Relaxed point defects in NbS3 (P-1)

Each is one defect in a periodic cell, named by the atoms that it adds and removes. Nearby atoms may have rearranged, and its site needn't be the most stable one. Unless it was free, the lattice is the bulk crystal's, which may come from another functional.

One interstitial V atom (Nb16S48V, charge +3, atomic moments summing to 1.8 μB), loosely relaxed in r2SCAN+rVV10:
65
Lattice="-1.1456 6.7321 9.1206 -1.143 -6.777 9.1034 9.9891 6.7526 0.0023" pbc="T T T"
S 4.135 2.522 1.715
S 9.511 5.869 1.68
Nb 0.655 0.831 3.116
Nb 5.591 4.138 3.065
S 3.106 0.836 4.04
S 8.148 7.567 4.039
S 8.154 4.175 4.058
S 3.153 4.256 4.186
S 0.67 -0.843 5.015
S 0.667 2.506 5.017
S 5.652 2.503 5.016
S 5.695 5.834 4.995
Nb 8.181 2.474 5.928
Nb 8.171 5.893 5.918
Nb 8.157 9.267 5.891
Nb 3.159 -0.711 5.96
Nb 3.162 2.384 5.965
Nb 3.252 6.08 6.074
S -0.63 0.836 7.342
S 4.83 7.577 7.363
S 2.206 -2.569 7.486
S -0.795 -2.544 7.518
S 7.162 0.829 7.548
S -0.81 4.185 7.517
S 2.194 4.22 7.509
S 4.199 4.183 7.531
S 7.179 4.193 7.537
S 7.181 7.585 7.514
S 7.163 10.959 7.516
S 4.209 0.832 7.641
S 2.187 0.832 7.7
S 2.181 7.573 7.843
V 3.993 7.602 9.536
S 3.465 -0.895 10.615
S 5.485 -0.947 10.567
S 8.497 5.885 10.645
S 5.614 6.038 10.615
S 0.542 -4.219 10.672
S 0.543 -0.861 10.711
S 0.536 2.485 10.702
S 5.476 2.548 10.672
S 0.51 5.854 10.66
S 5.61 9.128 10.663
S 8.487 9.252 10.662
S 3.458 2.504 10.758
S 8.363 2.525 10.792
S 2.993 5.925 10.817
Nb 4.528 0.71 12.247
Nb 4.443 4.388 12.155
Nb 4.417 7.562 12.232
Nb -0.472 -2.527 12.297
Nb -0.504 0.808 12.29
Nb -0.467 4.155 12.306
S 2.041 0.787 13.189
S 7.012 4.236 13.165
S 7.009 7.563 13.172
S 2.01 4.163 13.293
S 4.549 2.54 14.019
S 4.512 5.902 14.142
S -0.462 -0.848 14.19
S -0.454 2.466 14.189
Nb 7.041 5.922 15.049
Nb 2.121 2.309 15.16
S 3.064 4.205 16.613
S -1.944 0.81 16.711

One interstitial V atom (Nb16S48V, charge +1, atomic moments summing to 1.8 μB), loosely relaxed in r2SCAN+rVV10:
65
Lattice="-1.1456 6.7321 9.1206 -1.143 -6.777 9.1034 9.9891 6.7526 0.0023" pbc="T T T"
S 1.786 2.401 1.528
S 4.639 2.538 1.551
S 9.162 5.94 1.706
Nb 0.596 0.827 3.098
Nb 5.672 4.167 3.224
S 3.175 0.834 4.005
S 8.123 7.589 4.031
S 3.174 4.173 4.131
S 8.169 4.181 4.19
S 0.676 -0.804 5.027
S 0.67 2.485 5.018
S 5.689 5.944 5.022
S 5.699 2.459 5.081
Nb 3.213 6.06 5.921
Nb 3.199 -0.675 5.953
Nb 3.192 2.345 5.956
Nb 8.274 2.31 6.042
Nb 8.175 6.057 5.961
Nb 8.179 9.123 5.964
S 2.185 -2.566 7.402
S 2.195 4.224 7.438
S 4.201 4.212 7.447
S -0.774 -2.531 7.487
S -0.786 4.19 7.524
S 7.207 4.186 7.467
S 4.404 7.595 7.497
S 7.195 10.974 7.483
S -0.736 0.834 7.622
S 2.199 0.831 7.698
S 4.223 0.834 7.691
S 2.3 7.59 7.673
S 7.238 7.588 7.737
S 7.189 0.814 7.853
V -0.986 -5.91 9.505
S 0.508 -0.952 10.551
S 5.515 -0.917 10.646
S 8.476 5.83 10.611
S 0.641 6.027 10.597
S 0.501 2.562 10.667
S 5.549 2.551 10.679
S 3.506 5.874 10.654
S 5.547 5.884 10.721
S 5.54 9.255 10.71
S 3.393 -0.924 10.791
S 3.391 2.548 10.797
S 8.016 2.497 10.832
S 8.47 9.281 10.75
Nb -0.504 -2.628 12.191
Nb -0.455 0.713 12.214
Nb 4.519 0.81 12.204
Nb -0.513 4.384 12.18
Nb 4.523 4.239 12.335
Nb 4.497 7.568 12.274
S 2.025 0.79 13.068
S 2.036 4.244 13.24
S 7.052 7.543 13.174
S 7.026 4.237 13.305
S -0.429 2.511 14.016
S -0.425 -0.903 14.09
S 4.543 2.455 14.127
S 4.546 5.938 14.199
Nb 2.057 2.337 15.004
Nb 7.117 6.08 15.175
S -1.276 0.797 16.471
S 3.045 4.174 16.555

One interstitial V atom (Nb16S48V, charge -1, atomic moments summing to 1.8 μB), loosely relaxed in r2SCAN+rVV10:
65
Lattice="-1.1456 6.7321 9.1206 -1.143 -6.777 9.1034 9.9891 6.7526 0.0023" pbc="T T T"
S 1.798 2.404 1.582
S 4.65 2.52 1.603
S 9.162 5.934 1.679
Nb 0.601 0.775 3.103
Nb 5.667 4.264 3.217
S 3.177 0.804 4.009
S 8.128 7.569 4.03
S 3.176 4.206 4.136
S 8.167 4.21 4.19
S 0.68 -0.81 5.048
S 0.674 2.484 4.993
S 5.695 2.454 5.041
S 5.694 5.952 5.07
Nb 3.193 2.346 5.94
Nb 3.21 6.066 5.946
Nb 8.178 9.134 5.945
Nb 3.201 -0.673 5.969
Nb 8.265 2.312 6.013
Nb 8.182 6.068 5.973
S 2.18 -2.578 7.395
S 2.2 4.214 7.447
S 4.207 4.202 7.443
S -0.773 -2.542 7.472
S -0.785 4.19 7.53
S 7.21 4.187 7.455
S 4.394 7.612 7.514
S 7.196 10.976 7.489
S -0.737 0.864 7.622
S 2.198 0.844 7.699
S 4.222 0.851 7.696
S 2.284 7.613 7.676
S 7.239 7.612 7.737
S 7.198 0.857 7.866
V -0.973 -5.899 9.54
S 0.486 -0.958 10.458
S 8.468 5.816 10.532
S 5.498 -0.925 10.575
S 3.497 5.863 10.591
S 5.537 5.873 10.634
S 0.652 6.025 10.572
S 3.392 -0.935 10.712
S 0.502 2.539 10.706
S 5.52 2.54 10.724
S 3.405 2.541 10.843
S 5.546 9.248 10.788
S 8.479 9.262 10.781
S 8.038 2.5 10.875
Nb -0.497 -2.495 12.213
Nb -0.462 0.61 12.201
Nb 4.516 0.716 12.212
Nb -0.512 4.403 12.178
Nb 4.522 4.322 12.331
Nb 4.5 7.453 12.278
S 2.025 0.745 13.066
S 2.035 4.26 13.246
S 7.051 7.504 13.172
S 7.026 4.272 13.309
S -0.432 2.49 13.974
S 4.543 2.458 14.092
S -0.425 -0.897 14.15
S 4.551 5.947 14.252
Nb 2.058 2.329 14.984
Nb 7.12 6.091 15.198
S -1.285 0.841 16.495
S 3.042 4.16 16.549

One interstitial V atom (Nb16S48V, charge -3, atomic moments summing to 1.8 μB), loosely relaxed in r2SCAN+rVV10:
65
Lattice="-1.1456 6.7321 9.1206 -1.143 -6.777 9.1034 9.9891 6.7526 0.0023" pbc="T T T"
S 9.491 5.85 1.523
S 4.258 2.453 1.666
Nb 0.645 0.65 3.113
Nb 5.673 4.303 3.13
S 3.132 0.788 4.003
S 8.15 7.516 3.979
S 3.172 4.282 4.177
S 8.163 4.272 4.193
S 0.681 2.474 4.951
S 5.657 2.471 4.97
S 0.691 -0.791 5.12
S 5.706 5.891 5.062
Nb 3.172 2.365 5.916
Nb 8.178 2.354 5.928
Nb 8.19 9.122 5.882
Nb 3.178 -0.686 5.971
Nb 8.2 6.096 5.983
Nb 3.218 6.104 6.068
S 4.784 7.644 7.342
S -0.798 -2.55 7.445
S -0.82 4.193 7.444
S 7.161 10.946 7.422
S 2.195 -2.563 7.457
S 2.181 4.191 7.464
S 4.192 4.185 7.499
S 7.183 4.218 7.46
S -0.645 0.905 7.571
S 4.24 0.867 7.622
S 2.23 0.861 7.727
S 7.15 0.864 7.671
S 2.033 7.611 7.744
S 7.274 7.653 7.706
V 3.804 7.414 9.427
S 5.47 -0.937 10.446
S 0.442 5.8 10.527
S 8.48 5.852 10.533
S 5.644 6.017 10.524
S 3.465 -0.954 10.56
S 0.529 -0.887 10.577
S 0.481 -4.244 10.731
S 5.489 2.538 10.7
S 3.477 2.501 10.772
S 2.948 5.799 10.807
S 8.396 9.271 10.834
S 0.538 2.503 10.875
S 8.405 2.528 10.879
S 5.851 9.273 10.955
Nb 4.525 0.613 12.206
Nb 4.485 4.411 12.182
Nb 4.466 7.469 12.17
Nb -0.485 -2.393 12.307
Nb -0.523 0.641 12.257
Nb -0.522 4.338 12.33
S 7.013 7.508 13.135
S 2.041 0.737 13.151
S 7.02 4.277 13.248
S 2.006 4.2 13.316
S 4.551 2.496 13.969
S -0.48 2.435 14.11
S 4.51 5.945 14.163
S -0.459 -0.812 14.254
Nb 2.055 2.293 15.095
Nb 7.039 6.067 15.101
S 3.057 4.165 16.569
S -1.946 0.85 16.829

One interstitial V atom (Nb16S48V, charge +5), loosely relaxed in r2SCAN+rVV10:
65
Lattice="-1.1456 6.7321 9.1206 -1.143 -6.777 9.1034 9.9891 6.7526 0.0023" pbc="T T T"
S 1.781 2.376 1.484
S 4.671 2.505 1.547
S 9.157 5.953 1.707
Nb 0.601 0.837 3.084
Nb 5.679 4.167 3.19
S 3.174 4.167 4.047
S 3.182 0.835 4.055
S 8.125 7.591 4.059
S 8.176 4.162 4.154
S 0.677 -0.849 4.994
S 0.677 2.513 5.003
S 5.687 5.9 5.02
S 5.713 2.499 5.096
Nb 3.206 -0.812 5.926
Nb 3.205 2.479 5.932
Nb 3.202 5.886 5.908
Nb 8.18 5.967 5.945
Nb 8.179 9.203 5.952
Nb 8.281 2.409 6.096
S 4.39 7.585 7.353
S 2.197 -2.543 7.517
S 2.177 0.83 7.544
S 2.199 4.204 7.532
S 4.213 4.209 7.522
S 2.262 7.585 7.533
S -0.765 -2.495 7.58
S -0.754 0.83 7.562
S 4.201 0.829 7.591
S -0.762 4.157 7.583
S 7.214 4.21 7.553
S 7.213 7.579 7.642
S 7.216 10.959 7.566
S 7.189 0.827 7.843
V -1.021 -5.932 9.465
S 0.496 -0.897 10.629
S 5.485 -0.899 10.645
S 0.499 2.526 10.639
S 0.632 6.038 10.593
S 5.492 2.533 10.652
S 3.526 5.903 10.663
S 5.559 5.906 10.722
S 8.466 5.886 10.697
S 5.56 9.233 10.729
S 8.469 9.25 10.702
S 3.387 -0.903 10.788
S 3.389 2.537 10.79
S 8.015 2.461 10.81
Nb -0.517 -2.697 12.143
Nb -0.516 4.337 12.142
Nb 4.513 0.814 12.241
Nb -0.464 0.803 12.299
Nb 4.535 4.24 12.303
Nb 4.517 7.564 12.321
S 2.025 0.812 13.158
S 2.031 4.237 13.159
S 7.03 4.24 13.269
S 7.061 7.564 13.268
S -0.423 -0.947 14.077
S 4.544 2.498 14.13
S -0.425 2.569 14.074
S 4.567 5.9 14.215
Nb 2.056 2.51 15.013
Nb 7.138 5.991 15.215
S -1.281 0.811 16.454
S 3.066 4.181 16.634

One interstitial V atom (Nb16S48V, charge -2, atomic moments summing to 0.9 μB), loosely relaxed in r2SCAN+rVV10:
65
Lattice="-1.1456 6.7321 9.1206 -1.143 -6.777 9.1034 9.9891 6.7526 0.0023" pbc="T T T"
S 1.8 2.402 1.587
S 4.665 2.518 1.652
S 9.162 5.935 1.678
Nb 0.605 0.767 3.104
Nb 5.659 4.354 3.206
S 3.181 0.792 4.007
S 8.131 7.552 4.031
S 3.17 4.226 4.135
S 8.172 4.228 4.19
S 0.674 2.483 4.99
S 5.698 2.453 5.002
S 0.682 -0.808 5.056
S 5.698 5.953 5.111
Nb 3.205 2.35 5.926
Nb 8.171 9.132 5.938
Nb 3.205 -0.667 5.974
Nb 8.251 2.316 6.005
Nb 3.213 6.073 5.958
Nb 8.183 6.069 5.983
S 2.186 -2.578 7.392
S 2.205 4.215 7.449
S 4.212 4.197 7.433
S -0.771 -2.548 7.474
S -0.783 4.186 7.528
S 7.21 4.187 7.459
S 4.391 7.626 7.533
S 7.196 10.971 7.492
S -0.737 0.872 7.624
S 2.198 0.861 7.688
S 4.222 0.867 7.7
S 2.304 7.629 7.687
S 7.24 7.617 7.743
S 7.191 0.868 7.875
V -0.975 -5.901 9.539
S 0.482 -0.956 10.46
S 5.461 -0.931 10.498
S 8.464 5.816 10.538
S 3.502 5.855 10.549
S 3.39 -0.941 10.619
S 5.537 5.859 10.588
S 0.662 6.028 10.568
S 0.506 2.537 10.713
S 5.49 2.522 10.759
S 8.48 9.265 10.782
S 3.401 2.528 10.889
S 8.039 2.493 10.888
S 5.551 9.252 10.85
Nb -0.497 -2.49 12.22
Nb -0.465 0.607 12.208
Nb 4.509 0.627 12.216
Nb -0.508 4.411 12.181
Nb 4.519 4.362 12.323
Nb 4.506 7.388 12.277
S 2.019 0.727 13.068
S 2.033 4.272 13.249
S 7.053 7.491 13.175
S 7.028 4.278 13.312
S -0.433 2.492 13.974
S 4.544 2.449 14.059
S -0.429 -0.896 14.161
S 4.556 5.947 14.278
Nb 2.069 2.329 14.976
Nb 7.114 6.093 15.206
S -1.293 0.853 16.49
S 3.047 4.158 16.537

One interstitial V atom (Nb16S48V, atomic moments summing to 0.9 μB), loosely relaxed in r2SCAN+rVV10:
65
Lattice="-1.1456 6.7321 9.1206 -1.143 -6.777 9.1034 9.9891 6.7526 0.0023" pbc="T T T"
S 1.775 2.407 1.568
S 4.621 2.537 1.562
S 9.154 5.931 1.686
Nb 0.592 0.785 3.097
Nb 5.671 4.17 3.226
S 3.173 0.825 4.005
S 8.126 7.585 4.03
S 3.176 4.189 4.136
S 8.166 4.187 4.19
S 0.68 -0.811 5.035
S 0.67 2.485 4.994
S 5.692 5.946 5.027
S 5.692 2.458 5.079
Nb 3.213 6.061 5.935
Nb 3.197 -0.678 5.956
Nb 3.179 2.346 5.951
Nb 8.281 2.308 6.025
Nb 8.179 6.063 5.961
Nb 8.19 9.132 5.956
S 2.18 -2.575 7.392
S 2.196 4.219 7.445
S -0.771 -2.536 7.469
S -0.785 4.192 7.53
S 4.202 4.204 7.453
S 7.212 4.187 7.456
S 4.402 7.599 7.5
S 7.197 10.978 7.49
S -0.733 0.848 7.619
S 2.196 0.829 7.701
S 4.22 0.839 7.688
S 2.288 7.599 7.677
S 7.244 7.602 7.733
S 7.194 0.839 7.851
V -0.988 -5.905 9.53
S 0.499 -0.958 10.468
S 8.479 5.822 10.521
S 5.521 -0.917 10.645
S 0.637 6.021 10.568
S 0.496 2.539 10.695
S 5.588 2.55 10.699
S 3.503 5.87 10.654
S 5.546 5.884 10.724
S 5.529 9.254 10.709
S 3.392 -0.924 10.797
S 3.397 2.547 10.805
S 8.029 2.513 10.846
S 8.472 9.259 10.785
Nb -0.504 -2.496 12.211
Nb -0.459 0.617 12.198
Nb 4.526 0.807 12.203
Nb -0.515 4.393 12.172
Nb 4.527 4.24 12.338
Nb 4.492 7.563 12.277
S 2.029 0.768 13.068
S 2.04 4.242 13.242
S 7.046 7.524 13.172
S 7.024 4.261 13.311
S -0.428 2.491 13.98
S -0.421 -0.894 14.141
S 4.547 2.454 14.128
S 4.542 5.938 14.206
Nb 2.051 2.33 14.996
Nb 7.123 6.088 15.189
S -1.278 0.822 16.499
S 3.04 4.168 16.558

One interstitial V atom (Nb16S48V, charge +2, atomic moments summing to 0.9 μB), loosely relaxed in r2SCAN+rVV10:
65
Lattice="-1.1456 6.7321 9.1206 -1.143 -6.777 9.1034 9.9891 6.7526 0.0023" pbc="T T T"
S 4.149 2.54 1.729
S 9.511 5.871 1.686
Nb 0.661 0.829 3.118
Nb 5.59 4.26 3.09
S 3.111 0.835 4.04
S 8.149 7.55 4.04
S 8.155 4.192 4.063
S 3.151 4.277 4.195
S 0.671 -0.841 5.02
S 0.669 2.504 5.017
S 5.654 2.5 4.999
S 5.696 5.839 5.04
Nb 8.169 2.475 5.922
Nb 8.168 5.893 5.937
Nb 8.148 9.262 5.882
Nb 3.164 -0.699 5.962
Nb 3.171 2.387 5.961
Nb 3.254 6.092 6.083
S -0.629 0.837 7.336
S 4.827 7.604 7.39
S -0.794 -2.552 7.525
S 2.21 -2.57 7.467
S 7.161 0.827 7.546
S -0.815 4.174 7.521
S 2.191 4.226 7.51
S 4.195 4.188 7.533
S 7.178 4.185 7.544
S 7.152 7.595 7.511
S 7.157 10.951 7.512
S 4.209 0.847 7.647
S 2.19 0.846 7.699
S 2.191 7.608 7.841
V 3.997 7.608 9.564
S 5.48 -0.958 10.492
S 3.469 -0.91 10.526
S 8.495 5.881 10.646
S 5.615 6.033 10.598
S 0.582 -4.22 10.691
S 0.544 -0.862 10.714
S 0.528 2.484 10.701
S 5.47 2.529 10.697
S 0.52 5.856 10.66
S 5.602 9.135 10.707
S 8.474 9.252 10.672
S 3.458 2.486 10.791
S 8.37 2.524 10.801
S 2.989 5.918 10.797
Nb 4.522 0.618 12.224
Nb 4.44 4.396 12.152
Nb 4.416 7.524 12.233
Nb -0.466 -2.527 12.3
Nb -0.508 0.803 12.292
Nb -0.465 4.161 12.307
S 2.036 0.767 13.18
S 7.015 4.234 13.164
S 7.008 7.554 13.175
S 2.007 4.172 13.294
S 4.551 2.518 13.983
S -0.466 -0.849 14.195
S -0.462 2.465 14.185
S 4.519 5.895 14.151
Nb 2.127 2.304 15.137
Nb 7.039 5.914 15.054
S 3.066 4.199 16.588
S -1.946 0.812 16.708

One interstitial V atom (Nb16S48V, charge +4, atomic moments summing to 2.7 μB), loosely relaxed in r2SCAN+rVV10:
65
Lattice="-1.1456 6.7321 9.1206 -1.143 -6.777 9.1034 9.9891 6.7526 0.0023" pbc="T T T"
S 4.135 2.511 1.719
S 9.507 5.874 1.683
Nb 5.601 4.115 3.045
Nb 0.647 0.832 3.133
S 8.147 7.568 4.047
S 3.107 0.84 4.069
S 8.155 4.171 4.055
S 3.152 4.259 4.151
S 0.671 -0.855 5.019
S 0.668 2.519 5.021
S 5.653 2.516 5.015
S 5.691 5.816 4.992
Nb 3.162 -0.778 5.95
Nb 8.184 2.479 5.936
Nb 8.17 5.882 5.917
Nb 8.158 9.278 5.894
Nb 3.162 2.461 5.956
Nb 3.251 6.012 6.07
S 4.811 7.585 7.32
S -0.642 0.834 7.351
S 2.203 -2.565 7.524
S -0.795 -2.544 7.526
S -0.811 4.186 7.525
S 7.179 4.193 7.542
S 7.181 7.585 7.503
S 7.164 10.959 7.524
S 2.184 0.835 7.644
S 4.208 0.838 7.581
S 7.165 0.828 7.552
S 2.191 4.219 7.556
S 4.201 4.187 7.579
S 2.183 7.587 7.794
V 4.004 7.6 9.531
S 3.465 -0.897 10.623
S 5.488 -0.945 10.569
S 5.622 6.04 10.616
S 0.518 -4.227 10.668
S 0.541 -0.855 10.71
S 0.54 2.48 10.709
S 3.462 2.497 10.749
S 5.48 2.543 10.672
S 0.496 5.862 10.661
S 8.494 5.893 10.651
S 5.62 9.118 10.653
S 8.492 9.243 10.664
S 8.361 2.521 10.791
S 2.992 5.934 10.827
Nb 4.45 4.388 12.14
Nb 4.422 7.568 12.24
Nb -0.481 -2.524 12.29
Nb 4.53 0.715 12.256
Nb -0.5 0.807 12.302
Nb -0.475 4.153 12.299
S 2.049 0.788 13.215
S 7.011 4.238 13.162
S 7.011 7.563 13.182
S 2.009 4.163 13.258
S 4.549 2.555 14.019
S 4.511 5.888 14.138
S -0.455 -0.858 14.195
S -0.449 2.474 14.194
Nb 2.119 2.372 15.15
Nb 7.042 5.915 15.055
S -1.942 0.808 16.71
S 3.067 4.204 16.656

One interstitial V atom (Nb16S48V, charge +5), loosely relaxed in HSE06:
65
Lattice="-1.1456 6.7321 9.1206 -1.143 -6.777 9.1034 9.9891 6.7526 0.0023" pbc="T T T"
S 1.77 2.366 1.493
S 4.7 2.505 1.583
S 9.15 5.959 1.728
Nb 0.586 0.84 3.061
Nb 5.691 4.135 3.226
S 3.187 0.836 4.039
S 3.178 4.151 4.037
S 8.117 7.593 4.017
S 8.179 4.159 4.185
S 0.676 -0.835 4.976
S 0.676 2.502 4.983
S 5.681 5.909 5.008
S 5.717 2.491 5.108
Nb 3.21 -0.799 5.898
Nb 3.209 2.466 5.904
Nb 3.204 5.86 5.872
Nb 8.18 6.039 5.925
Nb 8.179 9.13 5.934
Nb 8.286 2.374 6.123
S 4.369 7.584 7.292
S -0.768 -2.476 7.505
S 2.207 -2.533 7.464
S 2.177 0.83 7.492
S -0.766 4.139 7.505
S 2.209 4.195 7.477
S 4.207 4.203 7.471
S 7.229 4.232 7.484
S 2.308 7.583 7.488
S 7.231 10.938 7.493
S -0.763 0.829 7.579
S 4.182 0.829 7.556
S 7.231 7.579 7.653
S 7.173 0.827 7.856
V -1.035 -5.929 9.461
S 0.624 6.044 10.61
S 0.481 -0.903 10.702
S 5.451 -0.913 10.684
S 0.481 2.535 10.705
S 5.452 2.547 10.686
S 3.555 5.903 10.701
S 3.403 -0.918 10.833
S 8.005 2.454 10.835
S 3.402 2.551 10.834
S 5.563 5.91 10.766
S 8.468 5.891 10.776
S 5.563 9.23 10.768
S 8.468 9.249 10.778
Nb -0.532 -2.751 12.139
Nb -0.532 4.379 12.145
Nb -0.461 0.813 12.339
Nb 4.505 0.817 12.25
Nb 4.545 4.265 12.338
Nb 4.527 7.568 12.341
S 2.034 4.246 13.15
S 2.024 0.813 13.158
S 7.033 4.235 13.3
S 7.071 7.566 13.29
S -0.42 -0.948 14.072
S 4.537 2.489 14.119
S -0.422 2.576 14.076
S 4.572 5.908 14.224
Nb 2.058 2.534 14.979
Nb 7.142 6.023 15.239
S -1.27 0.81 16.467
S 3.06 4.188 16.582

One interstitial V atom (Nb16S48V, charge +4, atomic moments summing to 2.7 μB), loosely relaxed in HSE06:
65
Lattice="-1.1456 6.7321 9.1206 -1.143 -6.777 9.1034 9.9891 6.7526 0.0023" pbc="T T T"
S 9.53 5.866 1.731
S 4.122 2.498 1.785
Nb 5.59 4.083 3.058
Nb 0.644 0.839 3.157
S 8.156 4.156 4.045
S 8.147 7.574 4.049
S 3.094 0.84 4.05
S 3.152 4.242 4.171
S 0.663 -0.849 5.018
S 0.661 2.515 5.024
S 5.649 2.496 5.019
S 5.693 5.782 4.964
Nb 3.16 -0.71 5.942
Nb 8.18 2.464 5.912
Nb 8.163 5.858 5.883
Nb 8.152 9.299 5.865
Nb 3.164 2.385 5.95
Nb 3.261 5.998 6.052
S -0.678 0.831 7.297
S 4.824 7.582 7.26
S 7.184 7.582 7.432
S -0.808 -2.551 7.48
S 2.213 -2.546 7.463
S 7.163 0.825 7.509
S -0.822 4.195 7.478
S 2.203 4.2 7.491
S 4.195 4.169 7.522
S 7.183 4.186 7.497
S 7.169 10.968 7.481
S 4.192 0.832 7.612
S 2.193 0.833 7.667
S 2.179 7.585 7.724
V 4.032 7.59 9.515
S 5.472 -0.955 10.635
S 0.498 -4.221 10.712
S 3.475 -0.909 10.675
S 0.544 2.482 10.746
S 5.464 2.564 10.693
S 0.476 5.856 10.719
S 8.525 5.897 10.693
S 5.634 6.042 10.672
S 5.634 9.12 10.698
S 8.519 9.241 10.697
S 0.548 -0.854 10.758
S 3.469 2.524 10.763
S 8.387 2.532 10.829
S 2.981 5.942 10.898
Nb 4.447 4.389 12.151
Nb 4.409 7.581 12.229
Nb -0.472 -2.509 12.323
Nb -0.489 0.815 12.326
Nb 4.527 0.755 12.272
Nb -0.469 4.128 12.333
S 2.056 0.796 13.224
S 7.015 4.243 13.152
S 7.016 7.564 13.173
S 2.01 4.168 13.28
S 4.549 2.589 14.019
S 4.506 5.902 14.123
S -0.453 -0.854 14.2
S -0.449 2.473 14.206
Nb 7.039 5.928 15.027
Nb 2.125 2.384 15.14
S 3.059 4.217 16.602
S -1.963 0.805 16.677

One interstitial V atom (Nb16S48V, charge +3, atomic moments summing to 1.8 μB), loosely relaxed in HSE06:
65
Lattice="-1.1456 6.7321 9.1206 -1.143 -6.777 9.1034 9.9891 6.7526 0.0023" pbc="T T T"
S 9.535 5.865 1.726
S 4.123 2.51 1.791
Nb 0.653 0.836 3.147
Nb 5.58 4.108 3.08
S 8.154 4.165 4.049
S 8.149 7.57 4.038
S 3.096 0.835 4.054
S 3.152 4.254 4.205
S 0.661 -0.843 5.015
S 0.66 2.507 5.019
S 5.65 2.496 5.023
S 5.698 5.815 4.972
Nb 8.179 2.464 5.904
Nb 8.162 5.872 5.884
Nb 8.151 9.287 5.862
Nb 3.157 -0.698 5.953
Nb 3.162 2.367 5.96
Nb 3.256 6.103 6.048
S -0.661 0.834 7.279
S 4.84 7.584 7.331
S 2.211 -2.574 7.425
S 2.199 4.229 7.443
S 7.174 7.584 7.443
S -0.807 -2.55 7.471
S 7.167 0.827 7.502
S -0.821 4.193 7.469
S 4.187 4.194 7.475
S 7.182 4.188 7.49
S 7.168 10.966 7.471
S 4.193 0.83 7.628
S 2.192 0.832 7.681
S 2.198 7.584 7.815
V 4.021 7.59 9.542
S 5.475 -0.964 10.623
S 0.532 -4.219 10.727
S 3.476 -0.912 10.66
S 0.536 2.489 10.734
S 5.466 2.566 10.698
S 0.498 5.851 10.721
S 8.522 5.885 10.684
S 5.623 6.038 10.685
S 5.618 9.128 10.719
S 8.511 9.253 10.693
S 0.545 -0.862 10.751
S 3.468 2.523 10.774
S 8.392 2.532 10.833
S 2.984 5.929 10.896
Nb 4.439 4.383 12.169
Nb 4.405 7.575 12.243
Nb -0.461 -2.512 12.327
Nb 4.528 0.739 12.255
Nb -0.496 0.815 12.303
Nb -0.461 4.133 12.336
S 2.046 0.793 13.177
S 7.015 4.24 13.155
S 7.01 7.563 13.165
S 2.009 4.161 13.309
S 4.553 2.558 14.013
S 4.508 5.903 14.133
S -0.466 -0.838 14.188
S -0.462 2.458 14.192
Nb 7.038 5.93 15.021
Nb 2.122 2.29 15.137
S 3.053 4.194 16.561
S -1.958 0.807 16.672

One interstitial V atom (Nb16S48V, charge +2, atomic moments summing to 1 μB), loosely relaxed in HSE06:
65
Lattice="-1.1456 6.7321 9.1206 -1.143 -6.777 9.1034 9.9891 6.7526 0.0023" pbc="T T T"
S 9.536 5.866 1.735
S 4.139 2.533 1.815
Nb 0.665 0.834 3.147
Nb 5.581 4.295 3.1
S 8.154 7.547 4.04
S 3.102 0.828 4.051
S 8.157 4.19 4.058
S 3.149 4.287 4.213
S 0.666 -0.842 5.021
S 0.664 2.505 5.019
S 5.65 2.502 4.988
S 5.702 5.838 5.035
Nb 3.176 2.376 5.948
Nb 8.161 2.463 5.894
Nb 8.163 5.878 5.912
Nb 8.141 9.274 5.852
Nb 3.162 -0.694 5.953
Nb 3.256 6.108 6.063
S -0.658 0.837 7.284
S 2.217 -2.574 7.415
S 2.198 4.228 7.449
S 4.835 7.603 7.359
S 7.142 7.595 7.446
S -0.807 -2.563 7.477
S 7.16 0.825 7.499
S -0.828 4.179 7.469
S 4.187 4.193 7.481
S 7.181 4.179 7.498
S 7.161 10.954 7.462
S 4.197 0.844 7.621
S 2.197 0.846 7.67
S 2.205 7.605 7.811
V 4.02 7.606 9.572
S 3.481 -0.902 10.539
S 5.472 -0.949 10.517
S 0.522 2.487 10.731
S 5.462 2.53 10.74
S 0.508 5.85 10.721
S 8.521 5.881 10.684
S 5.621 6.03 10.652
S 8.491 9.252 10.705
S 0.596 -4.22 10.759
S 0.546 -0.861 10.758
S 3.468 2.491 10.828
S 8.402 2.53 10.849
S 5.599 9.14 10.771
S 2.979 5.92 10.865
Nb 4.519 0.611 12.234
Nb 4.437 4.394 12.161
Nb 4.402 7.528 12.24
Nb -0.455 -2.512 12.33
Nb -0.504 0.811 12.309
Nb -0.461 4.135 12.339
S 2.035 0.768 13.176
S 7.018 4.235 13.156
S 7.005 7.551 13.165
S 2.007 4.165 13.307
S 4.553 2.52 13.969
S 4.515 5.891 14.142
S -0.473 -0.841 14.196
S -0.468 2.457 14.192
Nb 7.035 5.923 15.026
Nb 2.131 2.289 15.12
S 3.058 4.19 16.541
S -1.967 0.811 16.67
